Relaxed point defects in WN18 (P-3)

Each is one defect in a periodic cell, named by the atoms that it adds and removes. Nearby atoms may have rearranged, and its site needn't be the most stable one. Unless it was free, the lattice is the bulk crystal's, which may come from another functional.

Ru in place of one W atom (N108RuW5, charge +1, atomic moments summing to 2.5 μB), loosely relaxed in r2SCAN+rVV10:
114
Lattice="9.2773 0 -7.2616 -4.6387 8.0344 -7.2616 4.6387 8.0344 7.2616" pbc="T T T"
N 5.53 6.592 -8.688
N 5.127 5.525 -8.568
N -0.382 6.901 -8.574
N 2.777 8.095 -8.621
N 4.669 4.406 -8.502
N 2.033 8.958 -8.526
N 5.546 9.724 -8.515
N 1.297 9.917 -8.483
N 6.681 9.656 -8.379
N 6.1 12.817 -8.447
N 7.888 9.565 -8.286
W 4.75 2.78 -7.41
N 8.595 5.823 -6.887
N 7.733 6.506 -6.725
N -1.57 6.152 -6.258
N -2.254 7.151 -6.253
N 0.813 11.812 -6.287
N 3.273 3.378 -6.179
N 5.99 3.829 -6.193
N 1.256 6.38 -6.199
N -2.922 8.082 -6.197
N -0.101 9.284 -6.192
N 3.878 10.87 -6.159
N 6.041 14.295 -6.171
N 2.468 6.407 -6.142
N 3.609 6.457 -6.051
N 3.242 9.917 -6.129
N 7.798 11.068 -6.059
N 4.571 11.863 -6.141
N 7.252 14.232 -6.102
N 9.591 8.912 -5.964
N 8.391 14.205 -5.994
N 8.158 1.451 -5.724
N 8.713 2.451 -5.617
N 9.27 3.515 -5.416
N 5.877 8.497 -5.414
N 5.844 4.441 -5.157
N -2.01 11.01 -5.242
N 0.94 12.213 -5.153
N 2.85 3.086 -5.087
N 0.497 9.133 -5.143
N 5.367 1.008 -5.026
N 10.469 12.136 -4.993
N 10.215 8.803 -4.932
N 7.423 11.014 -4.914
N 5.368 8.404 -4.431
N 5.764 5.04 -4.178
N 1.033 8.928 -4.15
N -1.985 10.638 -4.165
N 2.387 2.855 -4.059
N 1.119 12.654 -4.106
N 5.728 0.713 -3.975
N 10.799 8.651 -3.954
N 10.505 12.772 -4.035
N 6.993 10.989 -3.847
N 3.277 15.09 -3.453
N -1.311 7.19 -3.443
N 8.076 7.267 -3.427
N 1.966 5.633 -3.347
N 3.588 11.088 -3.252
N 7.072 13.833 -3.178
N -0.676 3.477 -3.11
N 7.887 3.009 -3.047
N -0.896 6.614 -2.589
N 8.572 7.1 -2.403
N 3.757 14.982 -2.414
N 3.555 11.69 -2.274
N 7.982 3.729 -2.156
N 1.887 5.526 -2.201
N 6.589 13.421 -2.22
N 11.406 5.171 -2.114
N -0.288 3.468 -2.024
N 2.058 1.312 -1.746
N 3.069 8.111 -1.649
N 3.117 1.76 -1.371
N 4.464 4.283 -1.423
N 5.029 5.361 -1.337
N 5.555 6.374 -1.304
N 9.105 6.974 -1.324
N 2.277 8.878 -1.329
N 5.642 9.788 -1.275
N 1.015 14.169 -1.336
N 7.989 4.473 -1.206
N 12.162 8.06 -1.175
N 11.52 9.007 -1.154
N 6.782 9.877 -1.217
N 7.993 9.936 -1.201
N 10.862 10.028 -1.183
N 3.457 12.297 -1.232
N 6.123 12.948 -1.207
N 0.524 13.144 -1.188
N 1.46 9.725 -1.062
N -0.033 12.075 -1.09
N 1.903 5.532 -0.989
N 0.068 3.332 -0.87
W 4.432 2.668 -0.317
W 9.26 5.457 -0.01
W 0.022 10.457 0.031
W 4.575 13.42 -0.012
Ru 0.956 4.543 0.445
N 2.617 3.349 0.835
N 7.832 6.333 0.997
N 7.223 7.371 1.111
N 9.629 9.276 1.112
N 4.7 11.832 1.128
N 4.195 10.732 1.216
N 1.231 11.489 1.248
N 6.625 8.333 1.286
N 3.738 9.69 1.344
N 3.925 6.673 1.498
N 2.85 6.271 1.575
N 1.707 5.869 1.723
N 2.809 5.474 4.271
N 5.731 8.91 5.084

V in place of one W atom (N108VW5, charge -1), loosely relaxed in r2SCAN+rVV10:
114
Lattice="9.2773 0 -7.2616 -4.6387 8.0344 -7.2616 4.6387 8.0344 7.2616" pbc="T T T"
N 5.617 6.495 -8.592
N 5.556 9.694 -8.572
N -0.255 6.902 -8.472
N 2.747 7.95 -8.518
N 6.692 9.788 -8.456
N 6.107 12.837 -8.533
N 4.603 4.381 -8.35
N 8.036 4.422 -8.417
N 5.144 5.463 -8.445
N 2.085 8.882 -8.428
N 1.414 9.889 -8.392
N 7.899 9.856 -8.386
W 4.647 2.744 -7.281
W 0.009 5.342 -7.228
V 9.286 5.376 -7.221
N -1.432 6.129 -6.155
N 7.866 6.142 -6.155
N 1.402 6.198 -6.153
N 4.678 11.737 -6.203
N 6.025 14.236 -6.201
N 8.24 1.692 -6.091
N 8.759 2.721 -6.14
N 9.333 3.781 -6.137
N 2.606 6.28 -6.053
N -2.099 7.136 -6.063
N 7.23 7.165 -6.149
N 6.591 8.124 -6.093
N 0.258 9.117 -6.073
N 4.124 10.663 -6.118
N 7.811 11.275 -6.073
N 1.197 11.693 -6.077
N 7.232 14.309 -6.122
N 3.162 3.273 -6.033
N 5.856 3.729 -6.046
N 9.546 9.166 -6.043
N 3.635 9.636 -5.983
N 8.366 14.411 -5.995
N 3.737 6.391 -5.909
N -2.756 8.064 -5.926
N 5.477 0.941 -5.02
N 2.73 2.842 -4.987
N 5.792 4.304 -4.987
N 10.07 8.938 -4.98
N 0.789 8.986 -4.993
N -1.945 10.886 -5.004
N 7.352 10.893 -5.022
N 1.106 12.288 -5.029
N 10.363 12.271 -4.996
N 6.001 0.668 -4.033
N 2.273 2.469 -4
N 5.79 4.874 -3.988
N 10.557 8.657 -3.977
N 1.29 8.805 -3.974
N -2.425 10.606 -3.998
N 6.866 10.574 -4.029
N 10.269 12.819 -3.99
N 1.083 12.878 -4.041
N 8.205 3.104 -3.27
N 11.772 5.562 -3.254
N 3.597 11.252 -3.274
N 7.003 13.555 -3.274
N 3.347 15.345 -3.29
N -0.983 3.297 -3.216
N 2.255 5.527 -3.238
N -1.276 7.2 -3.242
N 7.835 7.421 -3.241
N 8.159 3.71 -2.295
N 11.248 5.216 -2.292
N 8.389 7.141 -2.274
N 3.542 11.808 -2.269
N 6.549 13.215 -2.273
N 3.848 15.112 -2.28
N -1.079 3.861 -2.21
N 1.843 5.167 -2.219
N -0.745 7.038 -2.226
N 0.87 1.605 -1.311
N 8.048 4.328 -1.26
N 5.62 6.384 -1.277
N 2.82 7.994 -1.321
N 11.984 8.009 -1.271
N 5.541 9.711 -1.265
N 1.015 14.445 -1.278
N 2.002 1.715 -1.192
N 1.465 4.754 -1.151
N 5.133 5.351 -1.185
N -0.186 6.931 -1.163
N 8.988 6.911 -1.248
N 2.145 8.907 -1.182
N 11.35 8.958 -1.173
N 6.676 9.831 -1.159
N 3.421 12.366 -1.203
N 6.123 12.815 -1.214
N 0.534 13.41 -1.176
N 3.212 1.792 -1.122
N 4.587 4.271 -1.141
N 1.459 9.904 -1.095
N 7.882 9.92 -1.107
N 10.706 9.983 -1.12
N -0.01 12.329 -1.129
W 4.607 2.65 -0.047
W 9.265 5.34 -0.033
W 0.021 10.69 -0.035
N 7.83 6.117 1.072
N 1.372 6.23 1.113
N 2.577 6.234 1.118
N 7.185 7.141 1.138
N 4.683 11.739 1.116
N 3.147 3.187 1.19
N 3.729 6.272 1.171
N 9.551 9.193 1.196
N 4.138 10.661 1.212
N 1.239 11.722 1.197
N 6.548 8.086 1.251
N 3.655 9.632 1.354

V in place of one W atom (N108VW5, charge +1), loosely relaxed in r2SCAN+rVV10:
114
Lattice="9.2773 0 -7.2616 -4.6387 8.0344 -7.2616 4.6387 8.0344 7.2616" pbc="T T T"
N 6.586 10.497 -11.334
N 5.351 9.547 -8.631
N 5.648 6.372 -8.549
N 2.681 7.83 -8.541
N 5.964 12.772 -8.486
N 4.565 4.286 -8.378
N 5.14 5.353 -8.438
N -0.369 6.788 -8.429
N 2.006 8.742 -8.39
N 6.46 9.761 -8.442
N 1.325 9.737 -8.282
N 7.643 9.964 -8.281
W -0.13 10.547 -7.266
W 8.972 10.794 -7.122
N 8.988 2.169 -6.16
N 5.859 3.685 -6.084
N -1.546 6.028 -6.109
N 1.28 6.132 -6.072
N 2.491 6.183 -6.079
N -2.221 7.035 -6.087
N 9.312 9.118 -6.098
N 3.978 10.603 -6.102
N 4.531 11.678 -6.146
N 5.895 14.158 -6.148
N 8.088 1.532 -6.031
N 3.161 3.252 -6.014
N 3.633 6.262 -6.044
N -2.885 7.965 -6.012
N 6.382 8.253 -5.961
N 0.094 9.01 -5.967
N 3.493 9.567 -6.01
N 1.074 11.58 -6.029
N 7.095 14.265 -6.048
N 8.779 5.166 -5.851
N 6.494 7.149 -5.923
N 7.547 11.267 -5.864
N 8.224 14.406 -5.893
N 9.909 8.68 -5.141
N 5.385 0.872 -4.977
N 5.724 4.263 -5.031
N -2.154 10.783 -5.047
N 2.716 2.934 -4.939
N 0.688 8.899 -4.924
N 0.991 12.051 -4.917
N 8.912 5.242 -4.75
N 7.087 10.867 -4.817
N 10.41 12.215 -4.826
N 10.438 8.204 -4.238
N 5.855 0.576 -3.971
N 5.641 4.835 -4.036
N 2.236 2.675 -3.925
N 1.249 8.741 -3.93
N 0.964 12.528 -3.871
N 6.601 10.524 -3.836
N 10.624 12.743 -3.828
N 4.387 7.902 -3.558
N 11.604 5.335 -3.273
N 3.261 15.22 -3.261
N 3.629 7.127 -3.204
N -1.648 7.515 -3.187
N 3.557 11.081 -3.2
N 7.001 13.448 -3.17
N 7.933 2.944 -3.142
N 7.669 7.508 -3.119
N 2.82 6.259 -2.886
N -0.855 3.319 -2.841
N -0.002 3.93 -2.378
N -0.814 7.249 -2.445
N 11.091 5.069 -2.279
N 7.951 3.599 -2.198
N 8.237 7.158 -2.182
N 3.493 11.657 -2.207
N 6.514 13.128 -2.179
N 3.751 14.994 -2.247
N 0.943 4.504 -1.876
N 0.04 7.033 -1.607
N 0.866 1.286 -1.491
V 1.654 6.141 -1.467
N 11.893 7.894 -1.356
N 1.974 1.48 -1.276
N 0.98 14.379 -1.329
N 7.901 4.276 -1.196
N 8.86 6.857 -1.192
N 11.264 8.845 -1.237
N 10.626 9.873 -1.16
N 3.36 12.236 -1.152
N 3.165 1.635 -1.111
N 4.506 4.148 -1.122
N 5.057 5.225 -1.077
N 5.532 6.27 -1.077
N 5.439 9.615 -1.063
N 1.245 10.125 -1.093
N 6.051 12.751 -1.127
N 0.384 13.43 -1.102
N 2.47 8.127 -1.021
N 1.856 9.114 -1.045
N 6.576 9.756 -1.026
N 7.781 9.863 -1.045
N -0.29 12.441 -0.909
W 9.131 5.284 0.014
W 9.243 10.693 -0.022
W 4.542 13.281 0.076
N 2.183 5.845 0.266
N 3.076 6.238 1
N 7.711 6.079 1.133
N 3.007 3.092 1.18
N 7.121 7.132 1.236
N 9.521 9.146 1.211
N 4.583 11.674 1.219
N 6.534 8.105 1.388
N 3.993 10.625 1.353
N 0.974 11.687 1.363
N 3.463 9.624 1.532
N 3.899 6.542 1.735

V in place of one W atom (N108VW5, charge +3), loosely relaxed in r2SCAN+rVV10:
114
Lattice="9.2773 0 -7.2616 -4.6387 8.0344 -7.2616 4.6387 8.0344 7.2616" pbc="T T T"
N 6.443 10.628 -11.386
N 5.363 6.381 -8.657
N 5.271 9.746 -8.642
N 4.933 5.333 -8.513
N 2.633 7.783 -8.51
N 4.427 4.229 -8.426
N -0.344 6.758 -8.37
N 2.025 8.743 -8.369
N 6.391 9.894 -8.441
N 5.959 12.82 -8.385
N 1.408 9.782 -8.266
N 7.58 10.038 -8.27
W -0.088 10.542 -7.231
W 8.962 10.82 -7.118
W 4.65 13.411 -7.056
N 9.034 2.158 -6.328
N 5.978 3.69 -6.283
N 4.562 11.711 -6.151
N 8.14 1.529 -6.131
N 3.195 3.16 -6.104
N 6.428 8.08 -6.062
N 9.259 9.149 -6.101
N 4.017 10.627 -6.075
N -1.52 6.041 -6.046
N 1.32 6.059 -6.029
N 2.528 6.059 -6.015
N 3.675 6.082 -5.953
N 6.52 6.977 -5.972
N -2.178 7.061 -6.034
N -2.826 8.002 -5.975
N 0.175 9.007 -5.974
N 1.112 11.616 -6.018
N 6.002 14.276 -5.994
N 8.94 5.163 -5.929
N 3.556 9.589 -5.949
N 7.215 14.357 -5.909
N 7.546 11.317 -5.837
N 8.339 14.48 -5.748
N 6.201 3.91 -5.176
N 5.375 1.05 -5.092
N 9.813 8.681 -5.134
N -2.199 10.841 -5.059
N 2.797 2.9 -4.987
N 0.741 8.878 -4.916
N 0.965 12.089 -4.909
N 9.159 5.191 -4.841
N 7.073 10.832 -4.832
N 10.417 12.187 -4.821
N 10.303 8.172 -4.226
N 5.828 0.93 -4.043
N 6.354 4.356 -4.043
N 2.37 2.719 -3.939
N 1.272 8.702 -3.91
N 6.575 10.414 -3.887
N 0.873 12.561 -3.866
N 10.633 12.681 -3.805
N 4.43 7.864 -3.567
N 7.233 3.543 -3.286
N 11.636 5.344 -3.167
N 3.656 7.104 -3.211
N 3.514 11.175 -3.194
N 6.877 13.402 -3.172
N 3.445 15.347 -3.236
N 7.647 7.179 -3.083
N -1.696 7.628 -3.076
N 2.836 6.247 -2.898
N -0.853 3.273 -2.742
N -0.848 7.285 -2.383
N 0.02 3.891 -2.326
N 7.506 4.056 -2.207
N 11.108 5.106 -2.18
N 3.451 11.7 -2.172
N 6.432 13.067 -2.167
N 3.858 15.037 -2.208
N 8.237 6.984 -2.116
N 0.991 4.465 -1.877
N 0.967 1.217 -1.591
N 0.019 6.974 -1.591
V 1.65 6.13 -1.486
N 11.938 7.991 -1.449
N 11.21 8.871 -1.39
N 10.448 9.819 -1.379
N 2.056 1.446 -1.319
N 1.062 14.36 -1.288
N 7.621 9.704 -1.187
N 3.231 1.637 -1.094
N 4.538 4.153 -1.133
N 7.806 4.308 -1.126
N 8.863 6.845 -1.087
N 2.44 8.14 -1.065
N 1.81 9.115 -1.07
N 5.271 9.524 -1.121
N 6.405 9.638 -1.116
N 1.182 10.117 -1.106
N 3.328 12.217 -1.084
N 6.025 12.676 -1.095
N 0.422 13.437 -1.073
N 5.043 5.245 -1.024
N 5.501 6.301 -0.97
N -0.295 12.473 -0.894
W 9.039 10.573 -0.256
W 4.531 13.252 0.132
N 2.241 5.844 0.229
N 3.07 6.288 1.007
N 9.566 9.138 1.043
N 3.061 3.081 1.205
N 7.828 6.113 1.282
N 7.161 7.127 1.333
N 4.569 11.637 1.271
N 0.977 11.7 1.349
N 6.522 8.07 1.442
N 3.94 10.605 1.389
N 3.371 9.623 1.548
N 3.84 6.631 1.781

V in place of one W atom (N108VW5, atomic moments summing to 0.7 μB), loosely relaxed in r2SCAN+rVV10:
114
Lattice="9.2773 0 -7.2616 -4.6387 8.0344 -7.2616 4.6387 8.0344 7.2616" pbc="T T T"
N 5.646 6.471 -8.575
N 5.545 9.696 -8.554
N -0.262 6.906 -8.475
N 2.752 7.976 -8.54
N 6.106 12.828 -8.524
N 4.613 4.364 -8.365
N 8.091 4.417 -8.415
N 5.16 5.442 -8.445
N 2.087 8.904 -8.448
N 6.682 9.796 -8.448
N 1.411 9.908 -8.405
N 7.891 9.866 -8.389
W 4.651 2.716 -7.295
W 0.007 5.341 -7.235
V 9.265 5.315 -7.129
N 7.867 6.138 -6.151
N 1.41 6.203 -6.156
N 4.664 11.748 -6.197
N 6.038 14.23 -6.198
N 8.753 2.655 -6.106
N 5.871 3.714 -6.054
N 9.31 3.73 -6.115
N -1.431 6.131 -6.147
N 2.615 6.287 -6.071
N -2.098 7.138 -6.06
N 7.213 7.156 -6.134
N 0.26 9.138 -6.079
N 9.55 9.158 -6.061
N 4.109 10.673 -6.119
N 7.806 11.271 -6.065
N 1.196 11.719 -6.099
N 7.245 14.301 -6.117
N 8.261 1.62 -6.035
N 3.174 3.265 -6.043
N 6.553 8.092 -6.05
N 3.619 9.646 -5.99
N 8.379 14.404 -5.988
N 3.747 6.4 -5.937
N -2.755 8.067 -5.926
N 5.473 0.927 -5.025
N 2.738 2.873 -4.985
N 5.765 4.29 -4.996
N 10.092 8.948 -5.001
N 0.78 8.972 -5
N -1.941 10.882 -5.009
N 7.345 10.883 -5.016
N 1.105 12.307 -5.045
N 10.393 12.283 -4.985
N 1.078 12.888 -4.053
N 5.997 0.656 -4.038
N 2.275 2.541 -3.986
N 5.724 4.861 -3.999
N 1.268 8.749 -3.983
N 10.598 8.684 -4.002
N -2.417 10.58 -4.006
N 6.859 10.557 -4.027
N 10.342 12.84 -3.98
N 8.2 3.133 -3.264
N 11.73 5.543 -3.27
N 2.177 5.582 -3.28
N 7.882 7.389 -3.269
N 3.58 11.236 -3.274
N 7.022 13.543 -3.277
N 3.331 15.363 -3.285
N -0.965 3.258 -3.199
N -1.179 7.169 -3.22
N 8.156 3.737 -2.287
N 1.775 5.218 -2.257
N 11.226 5.201 -2.295
N 8.427 7.126 -2.291
N 3.534 11.8 -2.273
N 6.56 13.212 -2.278
N 3.837 15.124 -2.28
N -1.042 3.832 -2.2
N -0.708 7.034 -2.168
N 0.87 1.617 -1.292
N 8.048 4.351 -1.25
N 5.619 6.41 -1.289
N 9.013 6.916 -1.255
N 2.76 7.974 -1.292
N 12.003 7.995 -1.281
N 5.54 9.692 -1.287
N 1.015 14.467 -1.291
N 2.005 1.724 -1.186
N 1.401 4.786 -1.195
N 5.121 5.383 -1.195
N 2.113 8.913 -1.176
N 11.369 8.943 -1.181
N 6.674 9.813 -1.177
N 3.423 12.367 -1.21
N 6.124 12.821 -1.219
N 0.532 13.434 -1.18
N 3.214 1.804 -1.129
N 4.561 4.307 -1.149
N -0.214 6.959 -1.073
N 1.455 9.927 -1.108
N 7.88 9.905 -1.117
N 10.725 9.969 -1.127
N -0.013 12.354 -1.118
W 4.614 2.667 -0.059
W 9.273 5.354 -0.02
W 0.013 10.716 -0.032
N 1.379 6.139 1.109
N 7.844 6.144 1.066
N 2.586 6.216 1.123
N 7.192 7.163 1.139
N 4.684 11.736 1.115
N 3.144 3.209 1.189
N 3.727 6.324 1.209
N 9.55 9.179 1.188
N 4.139 10.658 1.198
N 1.231 11.723 1.211
N 6.547 8.102 1.26
N 3.655 9.627 1.328

V in place of one W atom (N108VW5, charge +2, atomic moments summing to 0.7 μB), loosely relaxed in r2SCAN+rVV10:
114
Lattice="9.2773 0 -7.2616 -4.6387 8.0344 -7.2616 4.6387 8.0344 7.2616" pbc="T T T"
N 5.826 6.395 -8.631
N 2.733 8.074 -8.584
N 5.299 5.389 -8.478
N 2.102 9.018 -8.457
N 5.48 9.675 -8.523
N 6.068 12.824 -8.502
N 4.712 4.334 -8.386
N -0.275 6.95 -8.423
N 6.616 9.779 -8.422
N 7.826 9.859 -8.37
N 1.467 10.054 -8.381
N 8.158 4.264 -8.312
W 9.237 10.733 -7.308
W 0.028 5.347 -7.232
V 9.254 5.081 -6.991
N 0.311 9.097 -6.16
N 4.606 11.738 -6.18
N 6.048 14.197 -6.157
N 3.176 3.249 -6.108
N 7.873 5.946 -6.1
N -1.415 6.127 -6.109
N 1.427 6.218 -6.142
N 2.638 6.284 -6.089
N 7.256 6.989 -6.079
N -2.074 7.142 -6.08
N 9.573 9.141 -6.127
N 4.028 10.678 -6.089
N 1.207 11.766 -6.106
N 7.256 14.286 -6.092
N 8.259 1.493 -5.955
N 8.798 2.502 -5.998
N 9.42 3.549 -5.968
N 5.874 3.623 -6.034
N 3.776 6.377 -5.99
N 6.636 7.952 -6.008
N -2.71 8.095 -5.997
N 7.797 11.25 -6.036
N 8.389 14.404 -5.974
N 3.51 9.665 -5.947
N 0.313 8.75 -5.06
N 10.11 8.953 -5.057
N 5.394 0.937 -5.022
N 2.722 2.982 -5.025
N 5.729 4.203 -4.982
N 7.3 10.828 -5.016
N -1.784 10.86 -5.043
N 1.08 12.314 -5.026
N 10.408 12.268 -5.023
N 10.613 8.715 -4.052
N 6.784 10.473 -4.053
N 5.871 0.738 -3.994
N 2.216 2.777 -4.008
N 5.654 4.776 -3.989
N -2.183 10.52 -4.021
N 1.024 12.844 -4.013
N 10.377 12.802 -4.007
N 0.537 8.335 -3.934
N -0.613 7.738 -3.353
N 11.663 5.465 -3.288
N 8.019 7.32 -3.281
N 3.493 11.232 -3.26
N 7.087 13.522 -3.272
N 8.185 3.183 -3.241
N -0.997 3.321 -3.214
N 2.096 5.519 -3.173
N 3.295 15.361 -3.232
N 8.137 3.8 -2.272
N 11.169 5.16 -2.294
N 8.503 7.114 -2.259
N 3.505 11.814 -2.268
N 6.601 13.23 -2.272
N -1.014 3.784 -2.162
N -0.35 7.342 -2.211
N 3.813 15.147 -2.228
N 1.751 5.157 -2.127
N 5.604 6.614 -1.407
N 0.979 1.587 -1.317
N 5.124 5.588 -1.275
N 12.053 7.941 -1.333
N 2.7 8.006 -1.345
N 5.543 9.748 -1.266
N 1.009 14.452 -1.288
N 2.105 1.773 -1.243
N 3.307 1.958 -1.231
N 8.011 4.425 -1.243
N 4.565 4.506 -1.208
N 9.018 6.959 -1.174
N 11.41 8.88 -1.211
N 2.056 8.953 -1.247
N 6.68 9.847 -1.179
N 1.387 9.961 -1.205
N 3.45 12.4 -1.213
N 6.145 12.875 -1.208
N 0.488 13.438 -1.186
N -0.313 6.962 -1.132
N 7.891 9.918 -1.146
N 10.757 9.901 -1.136
N -0.096 12.375 -1.127
N 1.466 4.741 -1.035
W 4.666 2.896 -0.185
W 9.327 10.709 -0.081
W 9.257 5.369 0.035
N 3.209 3.215 1.127
N 7.825 6.163 1.121
N 4.691 11.745 1.101
N 1.345 6.051 1.168
N 2.546 6.208 1.151
N 3.678 6.391 1.217
N 7.17 7.183 1.181
N 9.521 9.121 1.153
N 4.125 10.675 1.178
N 1.208 11.736 1.154
N 6.525 8.123 1.292
N 3.624 9.652 1.296

Si in place of one N atom (N107SiW6, charge -1), loosely relaxed in r2SCAN+rVV10:
114
Lattice="9.2773 0 -7.2616 -4.6387 8.0344 -7.2616 4.6387 8.0344 7.2616" pbc="T T T"
N 4.417 10.348 -9.803
N 6.507 9.81 -9.181
N 5.374 10.43 -8.936
N 5.549 6.521 -8.764
N 7.994 4.36 -8.564
N 2.198 9.041 -8.47
N 7.529 10.044 -8.483
N 1.839 10.236 -8.528
N 5.205 5.488 -8.407
N -0.273 6.79 -8.362
N 2.499 7.954 -8.39
N 6.053 13.229 -8.436
N 4.79 4.404 -8.08
W 8.903 10.666 -7.464
W 9.176 5.42 -7.33
W 4.648 2.711 -7.182
W 0.162 10.863 -7.173
N 7.69 6.147 -6.279
N 8.782 2.635 -6.216
N 9.263 3.746 -6.244
N 7.024 7.162 -6.208
N 9.217 9.058 -6.224
N 0.623 9.225 -6.16
N 3.846 9.869 -6.173
N 5.923 14.495 -6.154
N 8.347 1.577 -6.11
N -1.398 5.889 -6.074
N 1.431 6.05 -6.083
N 2.629 6.215 -6.05
N -2.134 6.854 -6.071
N 6.376 8.097 -6.098
N 4.234 10.951 -6.099
N 7.578 11.27 -6.053
N 7.127 14.399 -6.099
N 3.756 6.408 -5.96
N -2.858 7.738 -6.034
N 1.336 11.892 -5.955
N 4.669 12.072 -5.981
N 8.273 14.341 -6.017
N 3.288 3.379 -5.885
N 6.102 3.576 -5.683
N -2.067 10.637 -5.252
N 9.815 8.988 -5.174
N 1.217 8.942 -5.137
N 10.258 12.089 -5.117
N 5.458 0.939 -4.904
N 7.295 10.936 -4.933
N 1.29 12.472 -4.895
N 2.831 3.004 -4.829
N 6.457 3.652 -4.584
N -2.816 10.099 -4.568
N 1.746 8.608 -4.178
N 10.364 8.845 -4.169
N 10.255 12.552 -4.055
N 6.033 0.671 -3.943
N 6.953 10.635 -3.871
N 1.294 13.042 -3.899
N 2.367 2.695 -3.826
N 6.828 3.877 -3.476
N 11.104 4.986 -3.485
N -1.072 7.608 -3.444
N 7.77 7.255 -3.347
N -0.951 3.045 -3.233
N 3.549 11.059 -3.227
N 7.082 13.666 -3.182
N 2.626 5.642 -3.13
N 3.339 15.46 -3.126
N 10.859 5.096 -2.362
N -0.726 7.254 -2.406
N -1.086 3.69 -2.293
N 8.279 7.225 -2.313
N 2.011 5.277 -2.228
N 3.548 11.634 -2.232
N 6.619 13.238 -2.221
Si 7.72 3.283 -2.067
N 3.831 15.111 -2.146
N 11.998 8.031 -1.514
N 1.169 1.564 -1.266
N 1.413 4.834 -1.278
N -0.353 6.955 -1.299
N 5.621 9.672 -1.339
N 1.14 9.878 -1.31
N -0.298 12.366 -1.259
N 5.535 6.633 -1.24
N 8.804 7.238 -1.223
N 11.353 8.933 -1.224
N 1.903 8.952 -1.193
N 3.483 12.222 -1.178
N 6.176 12.756 -1.201
N 0.402 13.352 -1.19
N 1.025 14.317 -1.207
N 2.297 1.72 -1.136
N 3.502 1.865 -1.061
N 8 4.575 -1.08
N 5.154 5.561 -1.118
N 2.643 8.068 -1.146
N 6.732 9.86 -1.142
N 4.701 4.435 -1.044
N 10.704 9.926 -0.972
N 7.929 10.019 -1.037
W 9.078 5.585 -0.018
W 4.677 13.213 0.063
N 1.267 6.246 1.044
N 1.05 11.63 1.032
N 4.764 11.556 1.112
N 2.464 6.282 1.213
N 7.717 6.437 1.162
N 4.12 10.526 1.194
N 3.343 3.233 1.309
N 7.084 7.455 1.26
N 9.484 9.214 1.349
N 3.548 9.545 1.317
N 3.59 6.348 1.42
N 6.454 8.408 1.4

Si in place of one N atom (N107SiW6, charge +1), loosely relaxed in r2SCAN+rVV10:
114
Lattice="9.2773 0 -7.2616 -4.6387 8.0344 -7.2616 4.6387 8.0344 7.2616" pbc="T T T"
N 6.583 10.724 -11.296
N 4.533 4.35 -8.637
N 5.099 5.427 -8.59
N 5.61 6.45 -8.611
N 5.519 9.671 -8.585
N 8.096 4.35 -8.49
N -0.203 6.874 -8.475
N 6.65 9.817 -8.459
N 2.736 7.789 -8.444
N 2.189 8.781 -8.411
N 1.619 9.882 -8.352
N 7.853 9.926 -8.386
N 6.307 12.954 -8.435
W 9.27 5.382 -7.245
W 0.104 10.566 -7.058
N 4.669 11.772 -6.262
N 3.045 3.273 -6.227
N 5.68 3.978 -6.2
N -1.409 6.107 -6.174
N 1.426 6.059 -6.166
N 7.827 6.18 -6.203
N 4.142 10.687 -6.171
N 6.011 14.367 -6.151
N 9.295 3.763 -6.118
N 2.627 6.173 -6.055
N -2.033 7.142 -6.102
N 7.132 7.172 -6.145
N 7.227 14.395 -6.095
N 8.732 2.705 -5.961
N -2.651 8.1 -5.98
N 6.455 8.089 -6.04
N 9.475 9.161 -6.047
N 3.683 9.647 -6.021
N 7.806 11.328 -6.044
N 1.26 11.782 -6.041
N 8.362 14.47 -5.97
N 3.752 6.329 -5.892
N 0.47 9.054 -5.925
N 4.995 1.514 -5.819
N 8.236 1.691 -5.745
N 2.682 2.942 -5.122
N 5.879 3.809 -5.019
N 9.956 8.974 -4.952
N 7.304 10.912 -5.024
N 10.461 12.338 -5.024
N 1.193 12.467 -5.037
N 1.071 8.758 -4.91
N -2.027 10.915 -4.949
N 5.42 1.892 -4.761
N 2.292 2.655 -4.079
N 6.782 10.559 -4.063
N 10.469 12.974 -4.067
N 1.172 13.118 -4.097
N 1.622 8.4 -3.973
N 6.215 4.267 -3.925
N 10.407 8.735 -3.921
N 5.689 1.613 -3.562
N 11.81 5.534 -3.279
N 7.634 7.302 -3.28
N -1.262 7.524 -3.266
N 3.437 11.181 -3.296
N 6.936 13.567 -3.314
N 3.424 15.391 -3.291
N -1.032 3.144 -3.25
N 2.627 5.465 -3.129
Si 6.206 3.007 -2.622
N 8.282 7.018 -2.375
N -1.072 3.742 -2.269
N 11.359 5.244 -2.259
N -0.765 7.191 -2.283
N 3.44 11.772 -2.308
N 6.496 13.175 -2.327
N 3.912 15.122 -2.286
N 7.958 3.539 -2.154
N 2.071 5.158 -2.169
N 5.112 3.925 -1.463
N 5.242 5.166 -1.388
N 8.997 6.788 -1.427
N 1.058 1.693 -1.317
N 8.222 4.29 -1.286
N 5.326 6.294 -1.297
N 12.085 8.035 -1.265
N 5.525 9.577 -1.302
N 3.374 12.377 -1.265
N 6.085 12.734 -1.278
N 1.023 14.507 -1.26
N -0.216 6.915 -1.244
N 2.732 7.953 -1.177
N 6.666 9.68 -1.212
N 7.871 9.777 -1.172
N 0.55 13.468 -1.151
N 2.184 1.738 -1.132
N 1.54 4.786 -1.148
N 2.074 8.888 -1.112
N 11.405 8.943 -1.113
N 1.407 9.901 -1.101
N 0.019 12.38 -1.099
N 3.388 1.74 -0.951
N 10.717 9.936 -1.027
W 9.227 10.83 -0.162
W 9.347 5.404 -0.04
W -0.008 10.74 -0.017
W 4.636 13.302 -0.012
N 7.878 6.236 1.004
N 4.618 11.657 1.043
N 1.391 6.236 1.123
N 2.602 6.23 1.145
N 7.236 7.25 1.127
N 3.746 6.253 1.203
N 4.085 10.575 1.162
N 1.245 11.688 1.22
N 3.282 3.142 1.339
N 6.578 8.18 1.288
N 3.614 9.546 1.335
